Relaxed structures from a DFT study of these cases:
- the reaction ZrI3* + F* + HI(g) → ZrI4* + HF(g) at a top Zr atom (originally bonded to already come out onto the surface, 6.4 Å from its site, and has 6 F) on fluorinated monoclinic ZrO2(-111), with 18.0 F per nm²
- the reaction ZrI4* → Zr vacancy + ZrI4(g) at a top Zr atom (originally bonded to already come out onto the surface, 6.4 Å from its site, and has 6 F) on fluorinated monoclinic ZrO2(-111), with 18.0 F per nm²
- the reaction Zr* + 4 F* → Zr vacancy + ZrF4(g) at a top Zr atom (originally bonded to already come out onto the surface, 6.4 Å from its site, and has 6 F) on fluorinated monoclinic ZrO2(-111), with 18.0 F per nm²
- the reaction Zr* + 4 F* + 4 HI(g) → Zr vacancy + ZrI4(g) + 4 HF(g) at a top Zr atom (originally bonded to already come out onto the surface, 6.4 Å from its site, and has 6 F) on fluorinated monoclinic ZrO2(-111), with 18.0 F per nm²
- a top Zr atom (originally bonded to already come out onto the surface, 6.4 Å from its site, and has 6 F) carrying 3 I (the surface has 3 F fewer) on fluorinated monoclinic ZrO2(-111), with 18.0 F per nm²
- a top Zr atom (originally bonded to already come out onto the surface, 6.4 Å from its site, and has 6 F) carrying 4 I (the surface has 4 F fewer) on fluorinated monoclinic ZrO2(-111), with 18.0 F per nm²

They can include metastable forms and reference structures, such as a clean host or a free molecule. Learned potentials proposed many of the starting structures, and made any amorphous part.

A slab (F44I4O48Zr36), relaxed in r2SCAN+rVV10 with the first 48 atoms held:
132
Lattice="11.9703 0 0 -4.9808 11.1149 0 0 0 30" pbc="T T F"
F 9.416 1.998 6.005
F 3.769 5.708 6.004
F -1.879 9.416 6
F 6.556 1.361 6.582
F 0.907 5.067 6.582
F 7.224 8.771 6.582
F 2.499 2.951 6.812
F 8.819 6.657 6.812
F 3.168 10.36 6.813
F -0.054 2.424 6.918
F 6.268 6.127 6.92
F 0.618 9.832 6.919
F 1.662 0.015 7.116
F 7.983 3.722 7.116
F 2.332 7.427 7.116
F 10.669 0.321 7.457
F 5.018 4.027 7.457
F -0.633 7.733 7.457
Zr 9.733 2.516 7.792
Zr 4.082 6.221 7.793
Zr -1.568 9.925 7.79
O 4.276 0.652 7.855
O -1.375 4.358 7.854
O 4.945 8.062 7.856
Zr 6.382 0.217 8.083
Zr 0.73 3.923 8.081
Zr 7.05 7.628 8.082
Zr 3.832 2.529 8.253
Zr -1.818 6.235 8.253
Zr 4.502 9.94 8.254
F 8.421 0.907 8.529
F 2.77 4.612 8.528
F -2.88 8.319 8.529
Zr 0.496 0.382 8.725
Zr 6.815 4.087 8.724
Zr 1.165 7.793 8.724
F 1.828 2.098 8.913
F 8.149 5.802 8.914
F 2.499 9.507 8.915
O 5.924 2.207 8.965
O 0.273 5.912 8.964
O 6.593 9.617 8.966
O -0.662 2.122 9.224
O 5.658 5.827 9.225
O 0.008 9.533 9.225
O 8.57 3.279 9.473
O 2.92 6.984 9.473
O -2.73 10.69 9.473
O 3.828 2.943 10.208
O -1.815 6.657 10.201
O 4.528 10.389 10.204
O 6.654 0.231 10.503
O 0.979 3.877 10.507
O 7.35 7.66 10.537
O 0.239 0.301 10.836
O 6.552 3.996 10.83
O 0.878 7.73 10.831
Zr 5.556 2.012 11.086
Zr -0.087 5.716 11.123
Zr 6.221 9.424 11.137
O 4.244 0.47 11.328
Zr -0.287 2.343 11.289
Zr 6.025 6.067 11.328
O 4.938 7.865 11.264
O -1.394 4.138 11.367
Zr 0.387 9.773 11.362
O 4.081 5.427 11.539
Zr 2.943 7.231 11.539
Zr -2.68 10.961 11.548
O 9.723 1.736 11.607
Zr 8.61 3.558 11.552
O -1.581 9.15 11.599
Zr 8.435 0.141 11.766
Zr 2.758 3.906 11.798
Zr -2.872 7.566 11.78
O 2.442 9.332 12.042
O 8.065 5.626 12.074
O 1.768 1.888 12.156
O 1.686 5.673 12.154
O 7.288 1.937 12.334
O -3.985 9.396 12.405
O 4.575 2.988 12.671
O -1.184 6.594 12.677
O 5.184 10.327 12.698
F -0.245 2.544 13.4
O 5.927 6.221 13.433
O 0.474 10.141 13.438
O 3.476 7.581 13.576
O 8.734 3.71 13.665
O -2.294 11.085 13.703
O 2.47 3.735 13.941
O -3.251 7.409 13.924
O 8.126 0.019 13.973
F 0.819 7.59 14.029
Zr 7.744 5.457 14.185
Zr 2.198 9.166 14.154
Zr 1.477 1.713 14.262
F 0.114 5.067 14.314
O 0.211 0.104 14.461
Zr 7.771 2.112 14.528
F 5.663 1.38 14.643
Zr 4.574 3.339 14.583
Zr -1.115 6.872 14.646
F 6.237 8.788 14.577
Zr -3.539 9.424 14.627
Zr 5.225 10.768 14.691
F 9.84 1.647 14.847
O 6.507 3.792 14.759
Zr 4.776 7.003 15.06
O -1.489 8.828 15.056
Zr -0.664 10.715 15.193
O 4.022 5.134 15.346
F 3.371 1.822 15.381
F 3.945 9.21 15.418
Zr 1.806 5.131 15.546
F -2.476 5.558 15.457
F 0.965 2.972 15.771
F 6.703 6.263 15.752
F 1.129 9.645 15.819
F 2.63 7.058 15.858
F -2.707 10.77 16.048
F 0.167 6.405 16.246
F 7.704 1.834 16.408
F 7.889 8.579 16.42
F 4.705 0.265 16.927
F 5.225 7.691 16.966
F 2.087 4.628 17.323
I 5.696 10.994 17.539
Zr 6.847 8.21 18.365
I 7.837 5.686 18.715
I -3.076 9.589 19.514
I 5.037 8.222 20.379

A slab (F44I4O48Zr36), relaxed in r2SCAN+rVV10 with the first 48 atoms held:
132
Lattice="11.9703 0 0 -4.9808 11.1149 0 0 0 30" pbc="T T F"
F 9.416 1.998 6.005
F 3.769 5.708 6.004
F -1.879 9.416 6
F 6.556 1.361 6.582
F 0.907 5.067 6.582
F 7.224 8.771 6.582
F 2.499 2.951 6.812
F 8.819 6.657 6.812
F 3.168 10.36 6.813
F -0.054 2.424 6.918
F 6.268 6.127 6.92
F 0.618 9.832 6.919
F 1.662 0.015 7.116
F 7.983 3.722 7.116
F 2.332 7.427 7.116
F 10.669 0.321 7.457
F 5.018 4.027 7.457
F -0.633 7.733 7.457
Zr 9.733 2.516 7.792
Zr 4.082 6.221 7.793
Zr -1.568 9.925 7.79
O 4.276 0.652 7.855
O -1.375 4.358 7.854
O 4.945 8.062 7.856
Zr 6.382 0.217 8.083
Zr 0.73 3.923 8.081
Zr 7.05 7.628 8.082
Zr 3.832 2.529 8.253
Zr -1.818 6.235 8.253
Zr 4.502 9.94 8.254
F 8.421 0.907 8.529
F 2.77 4.612 8.528
F -2.88 8.319 8.529
Zr 0.496 0.382 8.725
Zr 6.815 4.087 8.724
Zr 1.165 7.793 8.724
F 1.828 2.098 8.913
F 8.149 5.802 8.914
F 2.499 9.507 8.915
O 5.924 2.207 8.965
O 0.273 5.912 8.964
O 6.593 9.617 8.966
O -0.662 2.122 9.224
O 5.658 5.827 9.225
O 0.008 9.533 9.225
O 8.57 3.279 9.473
O 2.92 6.984 9.473
O -2.73 10.69 9.473
O 3.828 2.938 10.207
O -1.819 6.658 10.199
O 4.525 10.382 10.209
O 6.656 0.231 10.507
O 0.973 3.878 10.504
O 7.351 7.656 10.539
O 0.239 0.302 10.832
O 6.556 3.994 10.831
O 0.874 7.73 10.829
Zr 5.558 2.011 11.087
Zr -0.092 5.717 11.124
Zr 6.222 9.424 11.137
O 4.244 0.472 11.329
Zr -0.293 2.342 11.287
Zr 6.023 6.061 11.332
O 4.946 7.862 11.273
O -1.396 4.135 11.374
Zr 0.388 9.773 11.364
O 4.078 5.428 11.525
Zr 2.942 7.232 11.533
Zr -2.681 10.965 11.543
O 9.715 1.734 11.601
Zr 8.607 3.556 11.562
O -1.582 9.15 11.605
Zr 8.433 0.138 11.776
Zr 2.756 3.908 11.79
Zr -2.877 7.566 11.781
O 2.442 9.329 12.041
O 8.062 5.624 12.092
O 1.686 5.676 12.147
O 1.756 1.891 12.155
O 7.289 1.934 12.346
O -3.987 9.404 12.404
O 4.584 3.006 12.664
O -1.21 6.585 12.666
O 5.206 10.349 12.702
F -0.277 2.496 13.407
O 5.911 6.154 13.446
O 0.487 10.153 13.436
O 3.496 7.591 13.553
O 8.734 3.697 13.684
O -2.299 11.097 13.693
O 2.46 3.731 13.917
O -3.26 7.415 13.939
O 8.137 0.004 13.98
F 0.779 7.608 13.959
Zr 7.733 5.453 14.206
Zr 2.193 9.138 14.157
Zr 1.475 1.722 14.259
F 0.093 5.074 14.273
O 0.22 0.106 14.526
Zr 7.776 2.097 14.546
F 6.206 8.743 14.533
F 5.66 1.392 14.596
Zr 4.582 3.357 14.573
Zr -1.131 6.873 14.635
Zr -3.51 9.442 14.614
Zr 5.235 10.733 14.697
O 6.518 3.79 14.821
F 9.831 1.597 14.981
O -1.481 8.828 15.041
Zr 4.762 6.994 15.051
Zr -0.629 10.727 15.188
O 3.989 5.14 15.324
F 3.373 1.854 15.372
F 3.934 9.19 15.434
Zr 1.777 5.114 15.52
F -2.493 5.567 15.482
F 0.935 3.034 15.732
F 2.531 7.075 15.733
F 6.74 6.361 15.766
F 1.118 9.609 15.822
F -2.589 10.778 16.033
F 0.136 6.388 16.228
F 7.647 1.768 16.414
F 7.732 8.983 16.454
F 5.669 10.538 16.713
F 4.799 0.332 16.888
F 2.083 4.662 17.31
I 4.87 7.443 17.955
Zr 6.841 9.764 18.388
I 1.015 1.118 18.522
I -3.163 8.207 19.452
I 5.236 10.188 20.536
